Relaxed structures from a DFT study of an adatom of F on free-standing monolayer GeS (puckered)

They can include metastable forms and reference structures, such as a clean host or a free molecule. Learned potentials proposed many of the starting structures, and made any amorphous part.

A slab (FGe50S50, charge +2, net moment 1 μB), relaxed in r2SCAN+rVV10:
101
Lattice="17.6653 0 0 0 23.0312 0 0 0 19" pbc="T T F"
Ge 3.542 4.55 7.736
Ge 7.066 4.542 7.745
Ge 10.59 4.55 7.738
Ge 0.001 4.556 7.738
Ge 14.13 4.556 7.739
Ge 0.001 9.136 7.722
Ge 3.536 9.138 7.729
Ge 7.066 9.14 7.736
Ge 10.596 9.138 7.73
Ge 14.131 9.136 7.722
Ge 0.001 13.719 7.724
Ge 3.534 13.747 7.747
Ge 10.599 13.748 7.749
Ge 14.131 13.72 7.725
Ge 0.023 18.3 7.689
Ge 14.11 18.302 7.692
Ge 0.076 0.077 7.799
Ge 14.057 0.077 7.8
Ge 7.067 13.766 7.761
Ge 3.531 18.408 7.783
Ge 7.067 18.407 7.795
Ge 10.602 18.409 7.786
Ge 3.577 23.022 7.767
Ge 7.066 22.996 7.773
Ge 10.555 23.022 7.768
S 15.899 7.536 8.048
S 15.898 12.126 8.049
S 15.899 21.457 8.001
S 1.771 2.947 8.064
S 5.303 2.947 8.084
S 8.83 2.947 8.085
S 12.361 2.947 8.067
S 15.898 2.949 8.075
S 1.773 7.54 8.053
S 5.304 7.544 8.064
S 8.829 7.544 8.065
S 12.359 7.54 8.055
S 1.776 12.14 8.063
S 12.356 12.14 8.064
S 5.307 12.168 8.089
S 8.826 12.168 8.09
S 15.898 16.748 8.053
S 1.775 16.767 8.09
S 5.291 16.816 8.118
S 8.843 16.817 8.12
S 12.357 16.769 8.093
S 1.774 21.435 8.072
S 5.307 21.394 8.105
S 8.824 21.394 8.106
S 12.358 21.435 8.072
Ge 15.901 20.347 9.925
S 0.003 5.248 10.043
S 3.534 5.249 10.042
S 10.598 5.249 10.043
S 14.13 5.249 10.044
S 7.066 5.251 10.049
S 0.003 9.831 10.032
S 3.538 9.84 10.038
S 7.066 9.844 10.044
S 10.594 9.84 10.04
S 14.13 9.831 10.033
S 14.135 14.42 10.043
S 17.663 14.42 10.042
S 0.013 0.682 10.088
S 3.538 0.669 10.078
S 7.066 0.666 10.08
S 10.593 0.668 10.079
S 14.119 0.68 10.09
S 3.532 14.458 10.061
S 7.066 14.491 10.068
S 10.601 14.459 10.063
S 0.041 19.073 10.073
S 3.508 19.136 10.09
S 7.066 19.101 10.104
S 10.624 19.138 10.093
S 14.094 19.077 10.077
Ge 1.782 2.296 10.384
Ge 5.307 2.272 10.399
Ge 8.825 2.271 10.4
Ge 12.35 2.295 10.387
Ge 15.899 2.296 10.39
Ge 5.298 6.846 10.373
Ge 8.834 6.846 10.374
Ge 1.767 6.852 10.365
Ge 12.365 6.852 10.366
Ge 15.899 6.853 10.361
Ge 1.764 11.428 10.372
Ge 5.298 11.432 10.39
Ge 8.834 11.432 10.391
Ge 12.369 11.428 10.373
Ge 15.899 11.425 10.363
Ge 1.753 16.016 10.399
Ge 12.38 16.017 10.402
Ge 15.899 15.999 10.377
Ge 5.289 16.068 10.415
Ge 8.844 16.069 10.417
Ge 5.309 20.712 10.419
Ge 8.822 20.713 10.42
Ge 1.812 20.812 10.385
Ge 12.32 20.814 10.386
F 15.906 21.366 11.311

A slab (FGe50S50, charge +1), relaxed in r2SCAN+rVV10:
101
Lattice="17.6653 0 0 0 23.0312 0 0 0 19" pbc="T T F"
Ge 3.545 9.159 7.748
Ge 10.588 9.159 7.746
Ge 0.003 13.739 7.739
Ge 3.538 13.746 7.743
Ge 10.595 13.746 7.742
Ge 14.131 13.739 7.738
Ge 7.066 13.75 7.746
Ge 0.003 18.326 7.738
Ge 14.131 18.326 7.737
Ge 0.024 22.907 7.695
Ge 14.109 22.905 7.691
Ge 3.58 4.6 7.764
Ge 7.066 4.578 7.765
Ge 10.552 4.601 7.762
Ge 0.076 4.683 7.799
Ge 14.057 4.683 7.797
Ge 0.004 9.162 7.751
Ge 7.066 9.156 7.754
Ge 14.129 9.162 7.75
Ge 3.535 18.357 7.756
Ge 7.066 18.38 7.765
Ge 10.598 18.357 7.755
Ge 3.534 23.017 7.779
Ge 7.066 23.017 7.786
Ge 10.599 23.016 7.778
S 12.36 3.005 8.05
S 15.899 3.029 7.995
S 15.899 12.132 8.05
S 15.899 16.73 8.046
S 15.899 21.352 8.042
S 1.772 3.004 8.053
S 5.307 2.961 8.076
S 8.826 2.961 8.075
S 1.771 7.544 8.058
S 5.302 7.544 8.068
S 8.83 7.544 8.068
S 12.362 7.545 8.056
S 15.899 7.549 8.069
S 1.772 12.136 8.052
S 5.303 12.14 8.054
S 8.829 12.14 8.053
S 12.361 12.137 8.05
S 1.774 16.743 8.056
S 12.359 16.743 8.055
S 5.305 16.77 8.074
S 8.828 16.77 8.073
S 1.773 21.371 8.076
S 5.289 21.416 8.094
S 8.844 21.415 8.093
S 12.36 21.37 8.074
Ge 15.899 1.917 9.915
S 10.598 9.841 10.049
S 0.003 14.432 10.047
S 14.13 14.431 10.046
S 0.04 0.648 10.075
S 14.092 0.648 10.072
S 3.508 0.709 10.084
S 7.067 0.671 10.095
S 10.625 0.709 10.082
S 0.013 5.279 10.084
S 3.539 5.262 10.074
S 7.067 5.258 10.073
S 10.594 5.262 10.071
S 14.119 5.28 10.082
S 0.004 9.841 10.053
S 3.535 9.842 10.051
S 7.067 9.844 10.059
S 14.129 9.841 10.052
S 3.538 14.441 10.051
S 7.067 14.445 10.054
S 10.595 14.441 10.05
S 14.135 19.03 10.053
S 17.663 19.03 10.054
S 3.532 19.066 10.07
S 7.067 19.097 10.073
S 10.602 19.065 10.069
Ge 5.315 2.295 10.389
Ge 8.819 2.295 10.388
Ge 1.82 2.391 10.362
Ge 12.313 2.391 10.358
Ge 1.788 6.897 10.372
Ge 5.311 6.877 10.379
Ge 8.823 6.877 10.378
Ge 12.345 6.897 10.37
Ge 15.899 6.898 10.376
Ge 1.772 11.453 10.36
Ge 5.301 11.454 10.362
Ge 8.833 11.454 10.361
Ge 12.361 11.454 10.358
Ge 15.899 11.452 10.357
Ge 1.768 16.036 10.365
Ge 5.302 16.046 10.376
Ge 8.832 16.046 10.376
Ge 12.365 16.036 10.364
Ge 15.899 16.029 10.359
Ge 1.758 20.629 10.387
Ge 12.375 20.629 10.385
Ge 15.899 20.611 10.367
Ge 5.292 20.687 10.395
Ge 8.841 20.687 10.394
F 15.896 2.93 11.308

A slab (FGe50S50, net moment 1 μB), relaxed in r2SCAN+rVV10:
101
Lattice="17.6653 0 0 0 23.0312 0 0 0 19" pbc="T T F"
Ge 3.562 4.565 7.285
Ge 17.636 4.565 7.285
S 1.766 3.022 7.438
Ge 7.066 4.525 7.379
Ge 10.599 4.545 7.398
Ge 14.131 4.525 7.379
Ge 0.002 9.157 7.431
Ge 3.53 9.157 7.431
Ge 7.059 9.169 7.444
Ge 10.599 9.169 7.438
Ge 14.138 9.169 7.443
Ge -0.001 13.776 7.492
Ge 3.533 13.776 7.492
Ge 7.066 13.774 7.494
Ge 10.599 13.773 7.495
Ge 14.132 13.774 7.494
Ge 0 18.379 7.511
Ge 3.532 18.38 7.511
Ge 7.061 18.382 7.507
Ge 10.599 18.385 7.509
Ge 14.136 18.381 7.506
Ge 0.009 23.005 7.495
Ge 3.523 23.006 7.496
Ge 7.067 22.985 7.466
Ge 10.599 22.967 7.459
Ge 14.131 22.985 7.466
S 5.296 2.916 7.672
S 8.839 2.932 7.71
S 12.358 2.932 7.71
S 15.902 2.916 7.672
S 1.766 7.54 7.71
S 5.298 7.555 7.723
S 8.829 7.558 7.715
S 12.368 7.558 7.715
S 15.9 7.555 7.723
S 1.766 12.168 7.778
S 5.299 12.165 7.781
S 8.832 12.164 7.786
S 12.365 12.164 7.785
S 15.899 12.165 7.781
S 1.766 16.774 7.815
S 5.297 16.773 7.814
S 8.83 16.779 7.812
S 12.368 16.779 7.812
S 15.901 16.773 7.813
S 1.766 21.394 7.806
S 5.285 21.4 7.803
S 8.826 21.369 7.787
S 12.371 21.369 7.787
S 15.913 21.4 7.804
S 0.017 5.175 9.621
S 3.515 5.175 9.622
S 10.599 0.659 9.749
S 7.06 5.227 9.681
S 10.599 5.248 9.697
S 14.137 5.227 9.68
S 0.004 9.83 9.741
S 3.528 9.83 9.741
S 3.552 0.672 9.82
S 7.064 0.684 9.755
S 14.134 0.685 9.754
S 17.646 0.673 9.819
S 7.063 9.833 9.755
S 10.599 9.831 9.751
S 14.135 9.833 9.754
S 0 14.456 9.799
S 3.532 14.456 9.799
S 7.066 14.458 9.8
S 10.599 14.462 9.799
S 14.132 14.457 9.799
S 0 19.084 9.812
S 3.532 19.084 9.812
S 7.061 19.089 9.806
S 10.599 19.088 9.808
S 14.136 19.088 9.805
Ge 1.766 2.195 9.952
Ge 5.321 2.333 10.008
Ge 8.842 2.281 10.028
Ge 12.355 2.281 10.028
Ge 15.877 2.333 10.008
Ge 1.766 6.775 9.994
Ge 5.266 6.795 10.006
Ge 8.821 6.842 10.007
Ge 12.377 6.842 10.007
Ge 15.932 6.795 10.006
Ge 1.766 11.434 10.069
Ge 5.292 11.434 10.072
Ge 8.831 11.436 10.077
Ge 12.366 11.435 10.077
Ge 15.906 11.434 10.072
Ge 1.766 16.061 10.112
Ge 5.298 16.062 10.111
Ge 8.83 16.067 10.109
Ge 12.367 16.067 10.109
Ge 15.899 16.062 10.111
Ge 1.766 20.689 10.111
Ge 5.297 20.695 10.108
Ge 8.831 20.699 10.095
Ge 12.367 20.699 10.095
Ge 15.9 20.694 10.109
F 1.764 2.404 11.715

A slab (FGe50S50, net moment 1 μB), relaxed in r2SCAN+rVV10:
101
Lattice="17.6653 0 0 0 23.0312 0 0 0 19" pbc="T T F"
Ge -0.001 21.762 7.551
F 0 0.492 7.777
Ge 0 4.541 8.645
Ge 7.066 4.544 8.725
Ge 10.599 4.544 8.725
Ge 3.549 4.568 8.692
Ge 14.117 4.568 8.692
Ge 3.463 22.931 8.718
Ge 14.201 22.929 8.718
Ge 0 9.159 8.781
Ge 3.528 9.17 8.787
Ge 7.068 9.184 8.788
Ge 10.597 9.184 8.789
Ge 14.138 9.169 8.787
Ge 0 13.778 8.808
Ge 3.535 13.778 8.814
Ge 7.066 13.779 8.83
Ge 10.6 13.779 8.83
Ge 14.13 13.778 8.815
Ge 7.067 18.375 8.844
Ge 10.598 18.375 8.844
Ge 7.059 22.961 8.766
Ge 10.606 22.961 8.765
S 1.779 2.973 8.939
S 15.887 2.973 8.938
Ge -0.001 18.391 8.857
Ge 3.548 18.412 8.855
Ge 14.117 18.411 8.855
S 5.294 2.938 9.009
S 8.833 2.94 9.036
S 12.371 2.937 9.009
S 1.764 7.553 9.078
S 5.301 7.572 9.067
S 8.833 7.569 9.067
S 12.364 7.572 9.067
S 15.902 7.552 9.079
S 1.766 12.169 9.109
S 5.297 12.165 9.114
S 8.833 12.166 9.114
S 12.368 12.165 9.115
S 15.899 12.169 9.109
S 1.772 16.795 9.117
S 15.893 16.794 9.118
S 1.819 21.25 9.087
S 15.847 21.253 9.092
S 5.289 21.376 9.101
S 8.832 21.363 9.095
S 12.376 21.374 9.101
S 5.304 16.773 9.156
S 8.832 16.768 9.155
S 12.361 16.772 9.156
S 3.484 0.655 11.015
S 14.18 0.655 11.014
S 0 5.176 10.963
S 3.538 5.228 11.006
S 7.062 5.237 11.032
S 10.604 5.237 11.032
S 14.128 5.227 11.006
S 7.057 0.663 11.055
S 10.608 0.663 11.054
S 0 0.794 11.09
S 0 9.847 11.082
S 3.527 9.846 11.092
S 14.139 9.846 11.092
S 7.065 9.851 11.098
S 10.6 9.851 11.099
S 7.066 14.447 11.138
S 10.599 14.447 11.138
S 0 14.476 11.107
S 3.528 14.467 11.117
S 14.137 14.467 11.118
S 7.066 19.097 11.136
S 10.598 19.096 11.137
Ge 1.743 2.27 11.231
Ge 15.922 2.268 11.229
S 0 19.05 11.158
S 3.541 19.072 11.168
S 14.124 19.07 11.168
Ge 5.271 2.257 11.315
Ge 8.833 2.269 11.346
Ge 12.394 2.257 11.315
Ge 1.756 6.791 11.357
Ge 5.296 6.839 11.355
Ge 8.833 6.837 11.356
Ge 12.369 6.839 11.355
Ge 15.91 6.79 11.358
Ge 1.763 11.454 11.402
Ge 5.295 11.453 11.409
Ge 8.833 11.46 11.411
Ge 12.37 11.453 11.409
Ge 15.902 11.454 11.402
Ge 1.768 16.081 11.415
Ge 5.303 16.065 11.444
Ge 8.832 16.055 11.449
Ge 12.362 16.065 11.445
Ge 15.897 16.08 11.416
Ge 1.746 20.684 11.413
Ge 5.296 20.706 11.414
Ge 8.832 20.71 11.408
Ge 12.369 20.705 11.414
Ge 15.918 20.682 11.417

A slab (FGe50S50, net moment 1 μB), relaxed in r2SCAN+rVV10:
101
Lattice="17.6653 0 0 0 23.0312 0 0 0 19" pbc="T T F"
Ge 10.599 4.578 7.15
Ge 7.061 13.772 7.145
Ge 10.599 13.772 7.141
Ge 14.137 13.772 7.145
Ge -0.001 18.392 7.138
Ge 3.533 18.392 7.138
Ge 7.067 18.364 7.104
Ge 10.599 18.351 7.096
Ge 14.131 18.364 7.104
Ge 0.014 23.01 7.142
Ge 3.52 23.01 7.143
Ge 7.067 22.98 7.084
Ge 10.6 22.987 7.088
Ge 14.133 22.981 7.084
Ge 0.014 4.569 7.235
Ge 3.518 4.567 7.235
Ge 7.045 4.567 7.175
Ge 14.152 4.568 7.175
Ge 0.004 9.116 7.161
Ge 3.527 9.115 7.161
Ge 7.062 9.159 7.168
Ge 10.599 9.164 7.168
Ge 14.135 9.159 7.169
Ge 0.003 13.775 7.154
Ge 3.529 13.775 7.154
S 8.826 2.97 7.44
S 12.372 2.971 7.44
S 1.765 3.086 7.39
S 8.829 12.165 7.447
S 12.369 12.165 7.447
S 8.831 16.747 7.416
S 12.367 16.747 7.416
S 5.292 16.771 7.438
S 15.906 16.771 7.438
S 1.767 21.38 7.4
S 5.303 21.377 7.378
S 8.837 21.374 7.378
S 12.363 21.374 7.379
S 15.897 21.378 7.379
S 5.267 2.962 7.468
S 15.93 2.964 7.468
S 1.766 7.504 7.531
S 5.303 7.544 7.509
S 15.894 7.544 7.51
S 8.83 7.559 7.48
S 12.367 7.559 7.481
S 1.766 12.167 7.465
S 5.291 12.165 7.455
S 15.906 12.165 7.455
S 1.766 16.788 7.455
S 7.074 0.634 9.392
S 10.599 0.634 9.395
S 14.126 0.635 9.392
S 0.003 9.858 9.447
S 3.529 9.858 9.446
S 0.001 14.48 9.448
S 3.531 14.48 9.448
S 7.062 14.472 9.441
S 10.599 14.47 9.438
S 14.135 14.472 9.441
S 3.539 19.113 9.427
S 7.074 19.079 9.389
S 10.599 19.071 9.387
S 14.125 19.078 9.389
S 17.659 19.113 9.427
S 3.582 0.536 9.467
S 17.618 0.538 9.466
S 7.065 5.245 9.486
S 10.599 5.248 9.462
S 14.132 5.245 9.486
S 3.537 5.269 9.535
S 17.659 5.269 9.535
S 7.065 9.876 9.463
S 10.599 9.877 9.465
S 14.132 9.876 9.464
Ge 8.832 2.233 9.727
Ge 12.367 2.233 9.727
Ge 5.301 16.09 9.743
Ge 8.832 16.085 9.726
Ge 12.365 16.085 9.726
Ge 15.897 16.09 9.743
Ge 1.767 20.732 9.714
Ge 5.317 20.714 9.692
Ge 8.837 20.682 9.682
Ge 12.362 20.682 9.682
Ge 15.881 20.714 9.693
Ge 5.268 2.183 9.769
Ge 15.931 2.184 9.767
Ge 1.766 6.846 9.838
Ge 5.315 6.859 9.815
Ge 8.834 6.851 9.781
Ge 12.363 6.851 9.782
Ge 15.882 6.859 9.815
Ge 1.766 11.462 9.759
Ge 5.293 11.472 9.754
Ge 8.832 11.488 9.753
Ge 12.365 11.488 9.753
Ge 15.905 11.473 9.754
Ge 1.766 16.092 9.755
Ge 1.768 1.873 10.476
F 1.766 0.829 11.916

A slab (FGe50S50, net moment 1 μB), relaxed in r2SCAN+rVV10:
101
Lattice="17.6653 0 0 0 23.0312 0 0 0 19" pbc="T T F"
S 15.899 3.3 7.899
Ge 3.523 4.545 7.926
Ge 10.61 4.545 7.925
Ge 7.066 4.557 7.916
Ge 0.113 4.772 7.895
Ge 14.019 4.772 7.894
Ge 0.007 9.226 7.992
Ge 3.557 9.228 8.001
Ge 7.066 9.191 7.995
Ge 10.576 9.228 8
Ge 14.126 9.226 7.991
Ge 3.544 18.337 8.034
Ge 7.066 18.338 8.024
Ge 10.589 18.337 8.034
Ge 0.032 22.876 8.013
Ge 3.533 22.942 7.955
Ge 10.6 22.942 7.955
Ge 14.101 22.875 8.013
Ge 7.066 22.957 7.961
Ge 0.001 13.783 8.058
Ge 3.536 13.782 8.054
Ge 7.066 13.789 8.054
Ge 10.597 13.782 8.053
Ge 14.132 13.783 8.058
Ge 0.002 18.345 8.051
Ge 14.132 18.346 8.051
S 5.299 2.942 8.216
S 8.833 2.942 8.216
S 1.724 2.971 8.232
S 12.409 2.971 8.231
S 1.786 7.632 8.27
S 5.299 7.585 8.268
S 8.834 7.585 8.267
S 12.347 7.632 8.269
S 15.899 7.606 8.256
S 1.769 12.175 8.345
S 5.303 12.179 8.344
S 8.83 12.179 8.344
S 12.364 12.175 8.345
S 15.899 12.177 8.35
S 1.798 21.281 8.27
S 12.335 21.28 8.27
S 15.899 21.297 8.341
S 5.302 21.351 8.289
S 8.831 21.351 8.288
S 1.77 16.743 8.357
S 5.307 16.733 8.351
S 8.826 16.734 8.351
S 12.363 16.743 8.356
S 15.899 16.744 8.366
Ge 15.899 1.765 9.758
S 3.536 0.67 10.236
S 7.066 0.656 10.247
S 10.596 0.67 10.236
S 7.067 5.239 10.22
S 0.013 5.31 10.217
S 3.527 5.254 10.224
S 10.606 5.254 10.223
S 14.119 5.31 10.216
S 0.001 9.857 10.312
S 3.544 9.865 10.319
S 7.067 9.853 10.31
S 10.589 9.865 10.319
S 14.132 9.857 10.312
S 3.556 19.044 10.332
S 10.577 19.044 10.331
S 7.067 19.072 10.317
S 0.131 0.521 10.353
S 14.002 0.522 10.352
S 0.003 14.456 10.368
S 3.537 14.455 10.364
S 7.067 14.453 10.366
S 10.597 14.455 10.363
S 14.13 14.456 10.367
S 0.016 19.045 10.353
S 14.118 19.044 10.353
Ge 1.784 2.294 10.546
Ge 5.306 2.27 10.522
Ge 8.827 2.271 10.522
Ge 12.349 2.294 10.545
Ge 5.301 6.843 10.553
Ge 8.832 6.843 10.552
Ge 1.782 6.889 10.561
Ge 12.351 6.889 10.56
Ge 15.899 6.896 10.555
Ge 1.771 11.459 10.64
Ge 5.311 11.464 10.64
Ge 8.822 11.464 10.64
Ge 12.362 11.459 10.64
Ge 15.899 11.457 10.644
Ge 1.791 20.662 10.59
Ge 5.303 20.678 10.602
Ge 8.83 20.678 10.602
Ge 12.342 20.662 10.59
Ge 1.772 16.063 10.665
Ge 5.303 16.063 10.662
Ge 8.83 16.063 10.661
Ge 12.361 16.063 10.664
Ge 15.899 16.06 10.671
Ge 15.899 20.632 10.652
F 15.9 2.881 11.106

A slab (FGe50S50, charge +1), relaxed in HSE06:
101
Lattice="17.7165 0 0 0 23.2662 0 0 0 19" pbc="T T F"
Ge 0.004 9.255 7.75
Ge 3.557 9.251 7.745
Ge 10.616 9.251 7.745
Ge 14.169 9.255 7.75
Ge 0.002 13.868 7.73
Ge 3.547 13.876 7.734
Ge 7.086 13.882 7.736
Ge 10.625 13.876 7.733
Ge 14.171 13.868 7.73
Ge 0.002 18.502 7.723
Ge 3.544 18.536 7.741
Ge 10.629 18.536 7.74
Ge 14.172 18.502 7.722
Ge 7.086 18.56 7.75
Ge 0.02 23.135 7.678
Ge 14.153 23.136 7.678
Ge 7.086 4.638 7.766
Ge 0.077 4.748 7.811
Ge 3.594 4.665 7.769
Ge 10.579 4.666 7.769
Ge 14.096 4.749 7.811
Ge 7.086 9.247 7.754
Ge 3.543 23.258 7.772
Ge 7.086 23.263 7.781
Ge 10.63 23.259 7.771
S 15.945 3.09 8.02
S 1.776 12.268 8.047
S 8.854 12.273 8.05
S 12.396 12.268 8.047
S 15.945 12.263 8.046
S 1.779 16.922 8.048
S 12.394 16.922 8.047
S 15.945 16.908 8.038
S 15.945 21.583 8.037
S 5.322 3.021 8.073
S 8.85 3.021 8.073
S 1.78 3.071 8.052
S 12.393 3.071 8.052
S 1.776 7.637 8.056
S 5.318 7.635 8.071
S 8.855 7.635 8.071
S 12.396 7.637 8.055
S 15.945 7.642 8.069
S 5.318 12.273 8.05
S 5.32 16.953 8.066
S 8.853 16.953 8.065
S 1.778 21.611 8.074
S 12.395 21.612 8.074
S 5.304 21.661 8.089
S 8.869 21.661 8.088
Ge 15.945 1.94 9.913
S 0.038 0.677 10.049
S 14.134 0.677 10.049
S 0.003 9.954 10.045
S 3.545 9.956 10.042
S 10.628 9.956 10.041
S 14.169 9.954 10.045
S 0.002 14.588 10.03
S 3.548 14.599 10.034
S 7.086 14.604 10.037
S 10.625 14.599 10.033
S 14.171 14.588 10.029
S 14.176 19.234 10.03
S 17.713 19.234 10.03
S 3.541 19.275 10.045
S 7.087 19.309 10.048
S 10.631 19.275 10.044
S 3.52 0.743 10.067
S 7.086 0.706 10.081
S 10.653 0.743 10.067
S 3.55 5.338 10.073
S 7.086 5.332 10.069
S 10.623 5.338 10.073
S 0.018 5.367 10.089
S 14.154 5.367 10.089
S 7.086 9.96 10.051
Ge 1.829 2.423 10.349
Ge 12.344 2.423 10.349
Ge 1.777 11.567 10.349
Ge 12.396 11.568 10.349
Ge 15.945 11.565 10.348
Ge 1.772 16.192 10.35
Ge 12.401 16.192 10.349
Ge 15.945 16.185 10.344
Ge 5.33 2.33 10.377
Ge 8.843 2.33 10.377
Ge 1.799 6.981 10.366
Ge 5.327 6.952 10.376
Ge 8.845 6.952 10.376
Ge 12.373 6.982 10.366
Ge 15.945 6.985 10.373
Ge 5.315 11.569 10.352
Ge 8.857 11.569 10.352
Ge 5.316 16.203 10.361
Ge 8.857 16.203 10.36
Ge 1.761 20.832 10.375
Ge 12.412 20.832 10.374
Ge 15.945 20.812 10.354
Ge 5.306 20.895 10.378
Ge 8.867 20.895 10.378
F 15.945 2.929 11.322

A slab (FGe50S50, net moment 1 μB), relaxed in HSE06:
101
Lattice="17.7165 0 0 0 23.2662 0 0 0 19" pbc="T T F"
Ge 3.568 4.6 7.273
Ge 7.082 4.56 7.343
Ge 14.177 4.561 7.343
Ge 17.692 4.6 7.273
Ge 10.63 4.581 7.354
Ge 0.001 9.243 7.372
Ge 3.542 9.243 7.372
Ge 10.63 9.248 7.378
Ge 7.083 9.251 7.381
Ge 14.177 9.251 7.382
Ge 0 13.909 7.426
Ge 3.544 13.909 7.426
Ge 7.087 13.907 7.427
Ge 10.63 13.907 7.426
Ge 14.173 13.907 7.427
Ge 7.083 18.563 7.449
Ge 14.176 18.563 7.449
Ge 7.088 23.218 7.431
Ge 10.63 23.202 7.422
Ge 14.172 23.218 7.431
S 1.772 3.057 7.485
Ge 0 18.561 7.455
Ge 3.543 18.561 7.455
Ge 10.63 18.568 7.451
Ge 0.008 23.229 7.459
Ge 3.536 23.229 7.459
S 5.308 2.953 7.651
S 8.863 2.97 7.673
S 12.396 2.97 7.673
S 15.952 2.953 7.651
S 1.772 7.631 7.66
S 5.315 7.641 7.671
S 8.855 7.639 7.664
S 12.405 7.639 7.664
S 15.945 7.641 7.671
S 1.772 12.302 7.715
S 5.315 12.3 7.716
S 8.859 12.299 7.719
S 12.401 12.299 7.719
S 15.945 12.3 7.717
S 8.853 21.604 7.747
S 12.407 21.604 7.747
S 1.772 16.956 7.756
S 5.314 16.955 7.754
S 8.857 16.961 7.751
S 12.403 16.961 7.751
S 15.946 16.955 7.754
S 1.772 21.619 7.767
S 5.304 21.627 7.765
S 15.956 21.627 7.764
S 0.01 5.266 9.59
S 3.534 5.266 9.59
S 7.081 5.295 9.633
S 10.63 5.311 9.644
S 14.179 5.295 9.634
S 7.088 0.701 9.714
S 10.63 0.679 9.706
S 14.172 0.701 9.713
S 0.003 9.947 9.672
S 3.541 9.947 9.672
S 7.086 9.949 9.682
S 10.63 9.945 9.679
S 14.174 9.949 9.682
S 0 14.612 9.726
S 3.543 14.612 9.726
S 7.087 14.613 9.725
S 10.63 14.618 9.724
S 14.173 14.613 9.725
S 7.085 19.285 9.743
S 10.63 19.287 9.745
S 14.175 19.285 9.743
S 3.571 0.665 9.783
S 17.689 0.665 9.783
S -0.001 19.279 9.751
S 3.544 19.279 9.751
Ge 1.772 6.865 9.943
Ge 1.772 2.158 9.96
Ge 5.338 2.343 9.976
Ge 8.869 2.301 9.984
Ge 12.391 2.301 9.984
Ge 15.922 2.343 9.976
Ge 5.291 6.879 9.953
Ge 8.849 6.908 9.951
Ge 12.411 6.908 9.952
Ge 15.969 6.879 9.953
Ge 1.772 11.549 10
Ge 5.31 11.549 10.001
Ge 15.95 11.549 10.001
Ge 8.858 11.55 10.004
Ge 12.401 11.55 10.004
Ge 1.772 16.214 10.045
Ge 5.315 16.215 10.043
Ge 8.857 16.22 10.04
Ge 12.403 16.22 10.04
Ge 15.945 16.216 10.043
Ge 8.857 20.895 10.043
Ge 12.403 20.895 10.043
Ge 1.772 20.88 10.062
Ge 5.315 20.886 10.059
Ge 15.945 20.886 10.058
F 1.771 2.332 11.727

A slab (FGe50S50, net moment 1 μB), relaxed in HSE06:
101
Lattice="17.7165 0 0 0 23.2662 0 0 0 19" pbc="T T F"
S 15.95 3.328 7.926
Ge 3.534 4.592 7.897
Ge 7.09 4.598 7.884
Ge 10.647 4.583 7.904
Ge 0.112 4.813 7.885
Ge 14.063 4.804 7.889
Ge 0.007 9.306 7.932
Ge 3.567 9.305 7.936
Ge 7.089 9.269 7.93
Ge 10.608 9.304 7.937
Ge 14.167 9.305 7.932
Ge 3.551 18.521 7.948
Ge 7.086 18.519 7.935
Ge 3.545 23.17 7.9
Ge 7.086 23.188 7.909
Ge 10.626 23.171 7.909
Ge 0 13.91 7.965
Ge 3.545 13.911 7.958
Ge 7.087 13.918 7.957
Ge 10.629 13.912 7.958
Ge 14.173 13.91 7.965
Ge -0.001 18.531 7.97
Ge 10.62 18.522 7.951
Ge 14.172 18.533 7.972
Ge 0.031 23.102 7.956
Ge 14.138 23.109 7.98
S 1.735 3.021 8.214
S 5.315 2.988 8.185
S 8.861 2.984 8.19
S 12.444 3.009 8.231
S 1.79 7.712 8.224
S 5.316 7.667 8.222
S 8.86 7.666 8.222
S 12.385 7.711 8.225
S 15.946 7.691 8.213
S 1.803 21.509 8.21
S 12.368 21.511 8.219
S 5.318 21.579 8.226
S 8.853 21.579 8.229
S 1.773 12.304 8.259
S 5.318 12.31 8.254
S 8.856 12.31 8.254
S 12.401 12.304 8.259
S 15.945 12.304 8.266
S 1.773 16.926 8.265
S 5.319 16.914 8.256
S 8.853 16.915 8.256
S 12.399 16.927 8.266
S 15.944 16.928 8.277
S 15.942 21.53 8.293
Ge 15.938 1.756 9.748
S 3.553 0.672 10.178
S 7.084 0.662 10.192
S 10.614 0.668 10.189
S 3.54 5.328 10.186
S 7.088 5.307 10.178
S 10.636 5.327 10.19
S 0.017 5.4 10.195
S 14.16 5.399 10.197
S 0.002 9.979 10.239
S 3.556 9.988 10.241
S 7.088 9.978 10.231
S 10.619 9.988 10.241
S 14.172 9.979 10.239
S 3.564 19.238 10.243
S 10.605 19.235 10.246
S 7.084 19.26 10.226
S 0.143 0.525 10.288
S 14.026 0.512 10.32
S 0.002 14.613 10.264
S 3.546 14.612 10.259
S 7.086 14.611 10.26
S 10.627 14.613 10.259
S 14.17 14.613 10.265
S 0.015 19.236 10.269
S 14.157 19.237 10.272
Ge 1.802 2.295 10.51
Ge 5.321 2.276 10.477
Ge 8.847 2.274 10.482
Ge 12.368 2.286 10.528
Ge 5.321 6.915 10.505
Ge 8.855 6.915 10.505
Ge 1.796 6.973 10.516
Ge 12.38 6.972 10.517
Ge 15.946 6.989 10.514
Ge 5.327 11.589 10.549
Ge 8.848 11.59 10.549
Ge 1.795 20.853 10.52
Ge 5.318 20.865 10.526
Ge 8.851 20.863 10.53
Ge 12.375 20.851 10.527
Ge 1.778 11.584 10.552
Ge 12.396 11.584 10.552
Ge 15.945 11.581 10.559
Ge 1.776 16.219 10.564
Ge 5.317 16.219 10.558
Ge 8.855 16.219 10.559
Ge 12.396 16.219 10.565
Ge 15.945 16.215 10.573
Ge 15.945 20.819 10.59
F 15.945 2.843 11.116
